Relaxed point defects in Bi3NbO7 (C2221)

Each is one defect in a periodic cell, named by the atoms that it adds and removes. Nearby atoms may have rearranged, and its site needn't be the most stable one. Unless it was free, the lattice is the bulk crystal's, which may come from another functional.

Fe in place of one Bi atom (Bi17FeNb6O42, charge -1, atomic moments summing to 3.9 μB), loosely relaxed in r2SCAN:
66
Lattice="3.9405 -5.4571 -7.6116 3.9405 5.4571 -7.6116 7.8811 0 7.6116" pbc="T T T"
Bi 7.551 -0.065 -11.446
O 7.875 -1.477 -9.739
Bi 6.123 2.847 -9.588
O 11.821 -0.602 -9.498
Bi 5.788 -2.628 -9.44
O 8.06 1.685 -9.387
O 5.259 1.433 -7.99
O 6.211 -4.192 -7.861
O 10.217 1.322 -7.799
Bi 8.282 0.223 -7.677
Nb 4.026 -0.011 -7.613
Nb 11.864 -0.009 -7.629
O 10.235 -1.26 -7.317
O 6.301 4.166 -7.295
O 5.296 -1.399 -7.192
O 13.173 -1.369 -7.21
O 7.899 1.61 -5.989
O 3.907 -3.972 -5.919
Bi 9.733 -2.782 -5.781
Bi 5.847 2.603 -5.775
O 3.9 0.637 -5.7
O 11.85 0.625 -5.679
Bi 9.967 2.646 -5.697
Bi 6.007 -2.839 -5.624
O 3.969 3.997 -5.636
O 7.883 -1.569 -5.533
O 2.66 -1.477 -4.175
O 10.642 -1.482 -4.199
O 6.69 3.934 -4.206
O 5.464 -1.26 -4.114
O 13.488 -1.268 -4.071
O 9.531 4.189 -4.053
Nb 7.803 -5.431 -3.84
Nb 3.839 0.017 -3.802
Nb 11.81 0.02 -3.804
Bi 7.361 -0.209 -3.662
O 9.443 -4.167 -3.504
O 13.479 1.245 -3.466
O 2.514 1.413 -3.452
O 6.475 -4.159 -3.429
O 5.475 1.254 -3.447
O 10.534 1.385 -3.368
O 7.455 -1.659 -2.071
O 11.848 3.99 -2.106
Bi 9.905 -2.649 -1.971
Bi 6.01 2.825 -1.967
Fe 5.977 -2.939 -1.884
O 11.854 -0.657 -1.88
O 3.815 -0.554 -1.892
O 11.721 -3.843 -1.789
O 7.867 1.504 -1.808
Bi 9.733 2.79 -1.845
O 9.13 -3.971 -0.368
O 5.147 1.496 -0.392
O 10.232 1.258 -0.277
Nb 4.018 -0.029 -0.012
Bi 0.377 0.051 0.009
Bi 8.265 0.043 0.07
O 10.256 -1.289 0.32
O 5.314 -1.329 0.437
O 7.939 1.466 1.663
Bi 9.76 -2.843 1.829
O 3.913 0.659 1.898
O 7.903 -1.452 1.961
Bi 9.988 2.64 1.954
Bi 7.494 -0.089 3.809

Fe in place of one Bi atom (Bi17FeNb6O42, charge +1, atomic moments summing to 3.8 μB), loosely relaxed in r2SCAN:
66
Lattice="3.9405 -5.4571 -7.6116 3.9405 5.4571 -7.6116 7.8811 0 7.6116" pbc="T T T"
Bi 7.545 0.005 -11.455
O 8.259 1.79 -9.577
Bi 6.078 2.888 -9.589
O 11.811 -0.579 -9.517
Bi 5.788 -2.594 -9.43
O 7.875 -1.37 -9.405
O 5.25 1.427 -8.029
O 10.234 1.348 -7.891
O 6.195 -4.142 -7.837
Nb 3.983 0.032 -7.623
Bi 8.28 -0.037 -7.596
Nb 11.939 -0.026 -7.609
O 10.213 -1.21 -7.316
O 6.229 4.226 -7.332
O 5.18 -1.428 -7.21
O 3.91 -4.048 -5.75
Bi 9.732 -2.826 -5.804
O 7.866 -1.514 -5.829
Bi 5.82 2.635 -5.783
Bi 5.973 -2.811 -5.65
O 11.857 0.647 -5.713
O 3.885 0.719 -5.728
Bi 9.933 2.625 -5.656
O 3.957 3.945 -5.632
O 7.856 1.374 -5.486
O 2.604 -1.403 -4.186
O 10.614 -1.448 -4.232
O 5.479 -1.145 -4.238
O 6.633 4.015 -4.224
O 13.495 -1.234 -4.08
O 9.52 4.193 -4.073
Nb 3.863 0.009 -3.819
Bi 7.4 -0.017 -3.817
Nb 11.811 -0.004 -3.809
O 9.505 -4.177 -3.534
O 5.553 1.31 -3.531
O 13.516 1.274 -3.486
O 2.619 1.51 -3.47
O 6.565 -4.054 -3.408
O 10.586 1.442 -3.425
Bi 9.905 -2.663 -1.976
O 7.898 1.528 -1.957
Bi 6.038 2.819 -1.972
O 11.973 3.967 -2.038
O 11.736 -3.831 -1.854
Fe 6.036 -3.189 -1.855
O 11.816 -0.631 -1.903
O 3.834 -0.477 -1.912
Bi 9.764 2.769 -1.855
O 7.307 -1.982 -1.801
O 9.23 -4.036 -0.37
O 5.248 1.445 -0.371
O 10.179 1.246 -0.296
Bi 0.37 0.027 0.007
Nb 3.983 -0.001 -0.009
Bi 8.234 -0.038 0.077
O 10.185 -1.264 0.314
O 9.223 4.044 0.375
O 5.099 -1.406 0.521
O 7.887 1.354 1.738
Bi 9.743 -2.834 1.832
O 7.845 -1.501 1.915
O 3.913 0.716 1.916
Bi 10.004 2.611 2.016
Bi 7.518 -0.054 3.784
Nb 3.916 -0.006 3.758

Fe in place of one Bi atom (Bi17FeNb6O42, charge +3, atomic moments summing to 1.8 μB), loosely relaxed in r2SCAN:
66
Lattice="3.9405 -5.4571 -7.6116 3.9405 5.4571 -7.6116 7.8811 0 7.6116" pbc="T T T"
Bi 7.383 0.01 -11.251
O 7.495 -1.37 -9.574
O 7.942 1.438 -9.635
Bi 5.973 2.849 -9.561
O 11.782 -0.572 -9.451
Bi 5.777 -2.695 -9.435
O 5.282 1.454 -7.942
O 6.837 -3.646 -7.805
O 10.033 1.293 -7.79
Nb 4.018 0.016 -7.598
Bi 8.115 -0.004 -7.606
Nb 11.717 0.018 -7.562
O 10.03 -1.209 -7.311
O 5.237 -1.417 -7.212
O 12.722 -1.485 -7.034
O 4.22 -4.508 -6.204
O 7.607 1.465 -5.775
Bi 6.13 -2.845 -5.725
Bi 9.816 -2.807 -5.723
O 4.023 0.677 -5.683
O 7.888 -1.573 -5.637
O 11.76 0.777 -5.642
Bi 5.791 2.553 -5.647
Bi 9.837 2.615 -5.616
O 2.676 -1.415 -4.179
O 10.524 -1.426 -4.154
O 6.73 3.996 -4.168
O 13.374 -1.273 -4.068
O 9.558 4.237 -4.058
O 5.608 -1.203 -3.974
Nb 7.879 -5.387 -3.777
Bi 7.544 -0.062 -3.809
Nb 3.897 -0.002 -3.814
Nb 11.691 0.041 -3.78
O 5.613 1.412 -3.636
O 9.526 -4.175 -3.436
O 6.604 -4.012 -3.358
O 10.323 1.333 -3.365
O 13.464 1.252 -3.432
O 2.669 1.461 -3.417
O 11.879 3.479 -2.583
O 8.079 -1.556 -2.02
Bi 6.137 2.827 -1.992
Bi 9.892 -2.663 -1.891
O 11.816 -0.521 -1.867
O 3.975 -0.444 -1.852
O 7.901 1.611 -1.925
Bi 5.805 -2.677 -1.84
Bi 9.842 2.86 -1.809
O 8.967 -3.891 -0.305
O 5.674 1.278 -0.31
O 10.191 1.301 -0.245
Bi 8.28 0.132 -0.04
Nb 4.144 0.186 -0.009
Fe 0.594 -0.13 0.193
O 10.176 -1.228 0.318
O 2.16 -0.834 0.341
O 5.025 -1.44 0.522
O 11.504 3.993 0.481
Bi 9.653 -2.814 1.763
O 7.864 -1.612 1.947
O 8.102 1.446 1.851
O 3.98 0.785 1.963
Bi 9.883 2.664 1.955
Bi 7.599 -0.242 3.774
O 8.206 0.577 6.342

Fe in place of one Bi atom (Bi17FeNb6O42, charge -3, atomic moments summing to 3.9 μB), loosely relaxed in r2SCAN:
66
Lattice="3.9405 -5.4571 -7.6116 3.9405 5.4571 -7.6116 7.8811 0 7.6116" pbc="T T T"
Bi 7.656 -0.092 -12.183
Bi 5.895 -2.62 -9.456
O 11.853 -0.58 -9.487
O 7.804 1.516 -9.491
Bi 5.995 2.784 -9.455
O 7.877 -1.633 -9.268
O 6.761 -3.944 -7.911
O 10.111 1.255 -7.931
O 5.289 1.427 -7.897
Bi 8.054 -0.003 -7.719
Nb 11.736 0.009 -7.585
Nb 3.957 -0.022 -7.547
O 5.43 -1.341 -7.288
O 10.059 -1.213 -7.346
O 12.735 -1.588 -7.177
O 6.804 4.009 -7.167
O 4.208 -4.144 -6.364
O 3.59 4.145 -6.446
Bi 6.066 -2.879 -5.813
Bi 9.768 -2.743 -5.705
O 7.868 -1.503 -5.683
O 3.927 0.61 -5.667
O 11.718 0.678 -5.693
Bi 5.75 2.753 -5.669
O 7.544 1.406 -5.636
Bi 10.011 2.672 -5.575
O 2.713 -1.503 -4.156
O 13.304 -1.226 -4.166
O 7.03 3.907 -4.225
O 10.388 -1.363 -4.116
O 5.541 -1.275 -4.141
O 9.705 4.267 -4.043
Bi 7.511 0.009 -3.935
Nb 3.908 -0.048 -3.785
Nb 11.768 0.026 -3.759
O 5.542 1.284 -3.493
O 10.23 1.374 -3.505
O 9.603 -4.172 -3.41
O 6.62 -4.085 -3.437
O 2.633 1.365 -3.368
O 12.959 1.543 -3.369
Bi 5.787 -2.705 -1.915
O 4.019 -0.59 -1.862
O 11.757 -0.554 -1.866
Bi 6.023 2.816 -1.944
Bi 9.936 -2.573 -1.783
O 7.856 -1.57 -1.768
O 7.878 1.477 -1.839
Bi 9.721 2.728 -1.819
O 11.719 4.15 -1.775
O 11.813 -4.044 -1.708
O 9.06 -4 -0.312
O 5.669 1.293 -0.339
O 10.305 1.351 -0.208
Nb 4.045 0.003 0.037
Bi 7.646 0.004 -0.032
O 10.45 -1.424 0.372
O 5.688 -1.197 0.358
Bi 9.842 2.567 1.83
Bi 9.788 -2.965 1.908
O 4.077 0.699 1.932
O 7.858 1.476 1.919
O 7.952 -1.754 1.967
Nb 4.046 0.023 3.836
Bi 7.633 0.059 4.03
Fe 7.871 0.02 7.353

Fe in place of one Bi atom (Bi17FeNb6O42, charge -2, atomic moments summing to 3 μB), loosely relaxed in r2SCAN:
66
Lattice="3.9405 -5.4571 -7.6116 3.9405 5.4571 -7.6116 7.8811 0 7.6116" pbc="T T T"
Bi 7.483 -0.071 -11.598
Nb 11.797 -0.015 -11.39
O 7.778 -1.524 -9.796
O 7.826 1.563 -9.555
Bi 5.862 -2.629 -9.466
O 11.761 -0.67 -9.466
Bi 6.059 2.78 -9.524
O 6.834 -3.887 -7.956
O 5.333 1.396 -7.965
O 10.05 1.233 -7.878
Nb 3.961 -0.007 -7.609
Bi 8.126 0.003 -7.566
Nb 11.735 0.004 -7.608
Fe 15.68 0.042 -7.544
O 6.769 3.876 -7.376
O 5.364 -1.411 -7.305
O 10.093 -1.253 -7.257
O 12.944 -1.463 -7.188
O 3.879 -4.078 -6.064
O 3.89 4.097 -6.048
Bi 5.804 2.669 -5.851
Bi 5.996 -2.868 -5.782
O 7.73 1.345 -5.822
Bi 9.763 -2.831 -5.715
O 7.812 -1.551 -5.729
O 3.958 0.564 -5.709
O 11.761 0.689 -5.706
Bi 10.043 2.753 -5.583
O 2.728 -1.541 -4.206
O 10.552 -1.385 -4.202
O 13.452 -1.254 -4.193
O 5.553 -1.327 -4.131
O 6.647 3.909 -4.149
O 9.571 4.207 -3.975
Bi 7.444 -0.06 -3.873
Nb 3.866 -0.051 -3.805
Nb 11.805 0.043 -3.816
O 13.505 1.225 -3.555
O 5.533 1.219 -3.499
O 9.552 -4.19 -3.378
O 6.623 -4.037 -3.405
O 2.538 1.301 -3.41
O 10.678 1.56 -3.387
O 7.844 -1.481 -1.983
O 7.879 1.522 -1.986
Bi 6.04 2.784 -2.005
Bi 5.805 -2.663 -1.868
O 3.998 -0.641 -1.911
O 11.835 -0.567 -1.917
Bi 9.889 -2.535 -1.837
Bi 9.709 2.813 -1.772
O 11.619 4.239 -1.565
O 11.729 -4.043 -1.524
O 8.916 -3.893 -0.389
O 5.704 1.27 -0.279
O 10.346 1.357 -0.243
Nb 4.033 0 0.004
Bi 7.655 0.039 0.071
O 10.369 -1.378 0.257
O 5.681 -1.234 0.353
Bi 9.755 -2.854 1.777
O 7.866 1.58 1.777
Bi 9.926 2.588 1.831
O 7.9 -1.544 1.904
O 3.946 0.521 1.921
Bi 7.536 0.099 4.286

Fe in place of one Bi atom (Bi17FeNb6O42, atomic moments summing to 4.8 μB), loosely relaxed in r2SCAN:
66
Lattice="3.9405 -5.4571 -7.6116 3.9405 5.4571 -7.6116 7.8811 0 7.6116" pbc="T T T"
Bi 7.544 -0.058 -11.436
Nb 11.778 -0.004 -11.437
O 7.878 -1.433 -9.676
Bi 6.096 2.859 -9.588
O 11.846 -0.648 -9.498
Bi 5.802 -2.608 -9.438
O 8.084 1.803 -9.421
O 5.263 1.427 -7.996
O 10.246 1.312 -7.918
O 6.208 -4.172 -7.845
Nb 4.015 0.003 -7.614
Nb 11.92 -0.034 -7.615
Bi 8.298 0.14 -7.604
O 10.243 -1.234 -7.295
O 6.289 4.179 -7.295
O 5.287 -1.406 -7.214
O 3.921 -3.97 -5.895
O 7.925 1.565 -5.919
Bi 9.726 -2.783 -5.783
Bi 5.871 2.602 -5.781
Bi 6.007 -2.818 -5.667
O 7.878 -1.499 -5.694
O 3.894 0.649 -5.707
O 11.858 0.605 -5.699
Bi 9.972 2.656 -5.69
O 3.984 3.995 -5.618
O 2.626 -1.457 -4.174
O 10.637 -1.485 -4.194
O 5.44 -1.25 -4.16
O 6.698 3.931 -4.194
O 13.498 -1.261 -4.079
O 9.528 4.181 -4.08
Nb 3.833 0.004 -3.804
Nb 11.808 0.011 -3.8
Bi 7.318 -0.203 -3.629
O 9.46 -4.19 -3.488
O 5.505 1.242 -3.457
O 13.483 1.247 -3.463
O 2.535 1.434 -3.464
O 6.504 -4.146 -3.352
O 10.545 1.404 -3.412
O 11.819 4.003 -2.101
Bi 9.927 -2.653 -1.964
O 7.232 -1.667 -2.015
Bi 6.017 2.818 -1.965
Fe 5.953 -3.055 -1.871
O 11.843 -0.656 -1.889
O 3.826 -0.54 -1.893
Bi 9.737 2.778 -1.855
O 11.715 -3.804 -1.788
O 7.855 1.471 -1.846
O 9.147 -3.984 -0.372
O 5.156 1.502 -0.365
O 10.224 1.247 -0.289
Bi 0.375 0.04 0.033
Nb 4.011 -0.022 -0.007
Bi 8.256 0.034 0.07
O 10.259 -1.301 0.313
O 5.284 -1.334 0.447
O 9.288 4.077 0.371
O 7.925 1.481 1.636
Bi 9.756 -2.837 1.827
O 3.896 0.648 1.928
O 7.906 -1.435 1.972
Bi 10.01 2.63 1.975
Bi 7.508 -0.072 3.819

Fe in place of one Bi atom (Bi17FeNb6O42, charge +2, atomic moments summing to 2.8 μB), loosely relaxed in r2SCAN:
66
Lattice="3.9405 -5.4571 -7.6116 3.9405 5.4571 -7.6116 7.8811 0 7.6116" pbc="T T T"
Bi 7.444 0.019 -11.419
O 7.923 -1.282 -9.79
Bi 6.01 2.85 -9.56
O 11.831 -0.667 -9.514
O 7.782 1.648 -9.506
Bi 5.854 -2.766 -9.413
O 5.239 1.409 -7.988
O 10.113 1.224 -7.893
Nb 4.006 -0.028 -7.622
Nb 11.795 0 -7.625
Bi 8.178 0.056 -7.639
O 10.081 -1.224 -7.34
O 6.315 4.057 -7.301
O 5.22 -1.439 -7.168
Fe 4.735 5.22 -7.208
O 3.962 -4.354 -6.454
O 4.022 4.078 -5.973
O 7.817 1.466 -5.86
Bi 9.733 -2.774 -5.802
Bi 5.826 2.513 -5.772
O 7.837 -1.694 -5.722
O 3.951 0.575 -5.691
O 11.856 0.601 -5.704
Bi 6.021 -2.854 -5.615
Bi 9.932 2.666 -5.619
O 2.753 -1.553 -4.233
O 10.434 -1.364 -4.205
O 6.59 3.987 -4.201
O 9.467 4.189 -4.113
O 5.631 -1.298 -4.032
O 13.489 -1.291 -4.048
Nb 3.91 -0.082 -3.826
Nb 11.766 0.026 -3.782
Nb 7.84 5.422 -3.845
Bi 7.533 0.022 -3.719
O 9.54 -4.207 -3.558
O 5.616 1.207 -3.469
O 13.43 1.243 -3.476
O 6.651 -4.015 -3.379
O 2.704 1.353 -3.374
O 10.627 1.481 -3.346
O 11.865 -3.621 -2.358
Bi 9.941 -2.587 -2.039
O 7.975 1.694 -1.987
Bi 6.015 2.898 -2.044
O 7.825 -1.274 -1.876
O 3.919 -0.752 -1.887
O 11.808 -0.676 -1.892
Bi 5.821 -2.606 -1.832
Bi 9.728 2.856 -1.716
O 11.908 4.648 -1.019
O 5.061 1.508 -0.464
O 9.021 -3.973 -0.411
O 2.192 1.034 -0.254
O 10.187 1.272 -0.223
Nb 4.003 -0.005 -0.031
Bi 8.269 -0.061 0.07
O 10.169 -1.276 0.249
O 5.301 -1.364 0.423
O 8.906 3.844 0.419
Bi 9.716 -2.914 1.703
O 7.939 -1.677 1.731
O 3.884 0.641 1.894
Bi 9.949 2.641 1.959
O 8.066 1.349 2.171
Bi 7.55 0.164 3.912
